Relaxed structures: Pm-3m AuZn(110) on P-4m2 InGaP2(100) [zincblende (110)]

3 cells of AuZn(110) on 2 of InGaP2(100), with [1-11] along [001]; the film is strained by +5.0% and +3.6% in the plane and −4.1% along its normal. The learned potential PET-MAD placed the film on the substrate, for up to three pairs of terminations. DFT then relaxed up to 6 Å on each side of the interface, with the rest of the substrate held and the rest of the film rigid, and the same atoms of each slab alone.

The interface (18 Au, 12 Ga, 12 In, 24 P and 18 Zn atoms), relaxed in r2SCAN+rVV10:
84
Lattice="0 5.7092 0 -7.9693 0 0 0 0 48" pbc="T T F"
P -3.989 1.449 6.507
P -0.005 1.449 6.507
Ga -5.981 2.497 7.202
Ga -1.996 2.497 7.202
In -7.968 0.016 8.644
In -3.983 0.016 8.644
P -5.977 4.179 8.819
P -1.992 4.179 8.819
P -7.968 1.523 10.728
P -3.983 1.523 10.728
Ga -5.975 2.837 10.792
Ga -1.99 2.837 10.792
In -3.985 0 12.751
In 0 0 12.751
P -5.977 4.161 12.751
P -1.992 4.161 12.751
P -3.985 1.548 14.743
P 0 1.548 14.743
Ga -5.977 2.855 14.743
Ga -1.992 2.855 14.743
In -3.985 0 16.735
In 0 0 16.735
P -5.977 4.161 16.735
P -1.992 4.161 16.735
P -3.985 1.548 18.728
P 0 1.548 18.728
Ga -5.977 2.855 18.728
Ga -1.992 2.855 18.728
In -3.985 0 20.72
In 0 0 20.72
P -5.977 4.161 20.72
P -1.992 4.161 20.72
P -3.985 1.548 22.712
P 0 1.548 22.712
Ga -5.977 2.855 22.712
Ga -1.992 2.855 22.712
In -3.963 0.016 24.728
P -5.976 4.197 24.65
P -1.998 4.15 24.723
In -0.024 5.708 24.712
Ga -5.992 2.87 26.588
P -3.989 1.595 26.709
P -0.009 1.569 26.693
Ga -1.987 2.883 26.752
P -5.994 4.155 28.532
In -4.042 0.095 28.733
In -7.882 0.171 28.782
P -2.017 4.213 28.756
Zn -6.011 2.906 30.498
Au -3.328 3.496 30.879
Zn -0.771 4.124 30.892
Au -5.556 0.382 31.062
Au -0.265 1.485 31.13
Zn -2.953 0.934 31.152
Au -7.024 3.811 32.781
Zn -4.272 4.896 32.998
Au -4.541 2.279 33.085
Zn -1.718 2.611 33.074
Au -1.612 5.455 33.065
Zn -6.87 0.771 33.298
Zn -3.279 0.878 35.03
Au -0.597 1.461 35.222
Au -3 3.781 35.166
Zn -0.405 4.302 35.167
Au -5.8 4.974 35.218
Zn -5.913 2.245 35.257
Zn -7.102 0.556 37.336
Au -4.446 1.507 37.336
Zn -1.789 2.459 37.336
Au -7.102 3.41 37.336
Zn -4.446 4.362 37.336
Au -1.789 5.314 37.336
Au -0.459 1.509 39.424
Au -3.115 3.412 39.424
Au -5.772 5.315 39.424
Zn -3.121 0.555 39.455
Zn -5.777 2.459 39.455
Zn -0.464 4.362 39.455
Au -4.448 1.51 41.523
Au -7.105 3.413 41.523
Au -1.792 5.317 41.523
Zn -7.104 0.554 41.586
Zn -1.791 2.457 41.586
Zn -4.447 4.36 41.586

The strained slab of Pm-3m AuZn(110) alone (18 Au and 18 Zn atoms), relaxed in r2SCAN+rVV10:
36
Lattice="0 5.7092 0 -7.9693 0 0 0 0 24" pbc="T T F"
Zn -5.678 3.035 6.625
Zn -2.565 0.876 6.684
Au -0.042 1.777 6.75
Au -3.078 4.025 6.698
Zn -0.346 4.653 6.698
Au -5.749 5.663 6.796
Au -4.22 1.896 8.506
Zn -1.65 2.794 8.557
Zn -4.291 4.842 8.837
Zn -6.865 0.909 8.955
Au -7.035 3.708 8.954
Au -1.531 5.585 8.991
Au -3.06 3.536 10.802
Zn -3.138 0.781 10.888
Au -0.501 1.848 10.869
Zn -5.627 2.51 10.871
Au -5.71 5.367 10.984
Zn -0.383 4.599 11.071
Zn -7.264 0.417 13.06
Au -4.607 1.369 13.06
Zn -1.951 2.32 13.06
Au -7.264 3.272 13.06
Zn -4.607 4.223 13.06
Au -1.951 5.175 13.06
Au -0.621 1.37 15.148
Au -3.277 3.273 15.148
Au -5.933 5.176 15.148
Zn -3.283 0.417 15.179
Zn -5.939 2.32 15.179
Zn -0.626 4.223 15.179
Au -4.61 1.372 17.247
Au -7.266 3.275 17.247
Au -1.954 5.178 17.247
Zn -7.265 0.415 17.31
Zn -1.952 2.318 17.31
Zn -4.609 4.221 17.31

The interface (18 Au, 12 Ga, 12 In, 24 P and 18 Zn atoms), relaxed in r2SCAN+rVV10:
84
Lattice="0 5.7092 0 -7.9693 0 0 0 0 48" pbc="T T F"
P -5.983 3.951 6.61
P -1.998 3.951 6.61
In -3.991 5.305 7.177
In -0.006 5.305 7.177
P -7.968 1.534 8.75
P -3.984 1.534 8.75
Ga -5.975 2.845 8.72
Ga -1.99 2.845 8.72
P -5.978 4.134 10.75
P -1.993 4.134 10.75
In -7.968 5.697 10.782
In -3.984 5.697 10.782
P -3.985 1.548 12.751
P 0 1.548 12.751
Ga -5.977 2.855 12.751
Ga -1.992 2.855 12.751
In -3.985 0 14.743
In 0 0 14.743
P -5.977 4.161 14.743
P -1.992 4.161 14.743
P -3.985 1.548 16.735
P 0 1.548 16.735
Ga -5.977 2.855 16.735
Ga -1.992 2.855 16.735
In -3.985 0 18.728
In 0 0 18.728
P -5.977 4.161 18.728
P -1.992 4.161 18.728
P -3.985 1.548 20.72
P 0 1.548 20.72
Ga -5.977 2.855 20.72
Ga -1.992 2.855 20.72
In -3.985 0 22.712
In 0 0 22.712
P -5.977 4.161 22.712
P -1.992 4.161 22.712
P -7.96 1.545 24.728
P -3.98 1.538 24.722
Ga -5.966 2.849 24.689
Ga -1.99 2.837 24.677
P -5.954 4.188 26.649
P -1.983 4.165 26.636
In -7.968 5.688 26.723
In -3.959 0.022 26.754
Ga -6.004 2.924 28.624
P -3.952 1.619 28.739
Ga -1.928 2.99 28.67
P -7.95 1.461 28.762
Zn -6.623 0.668 30.637
Zn -3.962 3.538 30.834
Au -3.953 0.515 30.878
Zn -1.334 1.154 30.917
Au -6.519 3.778 30.926
Au -1.452 4.135 30.87
Zn -5.453 1.905 32.724
Zn -0.083 2.842 32.892
Au -7.897 5.658 32.88
Au -2.775 2.364 32.959
Zn -2.549 5.288 33.033
Au -5.103 4.853 33.117
Zn -1.292 1.119 35.006
Au -6.717 1.884 35.036
Zn -4.173 3.342 35.047
Au -3.905 0.659 35.138
Au -1.413 3.93 35.05
Zn -6.792 4.751 35.121
Au -7.964 0.396 37.221
Zn -5.308 1.347 37.221
Au -2.651 2.299 37.221
Zn -7.964 3.251 37.221
Au -5.308 4.202 37.221
Zn -2.651 5.154 37.221
Au -3.978 0.397 39.309
Zn -1.327 1.347 39.34
Au -6.634 2.3 39.309
Zn -3.983 3.25 39.34
Au -1.321 4.204 39.309
Zn -6.64 5.153 39.34
Au -7.967 0.399 41.409
Au -2.654 2.302 41.409
Au -5.311 4.205 41.409
Zn -5.309 1.346 41.472
Zn -7.966 3.249 41.472
Zn -2.653 5.152 41.472
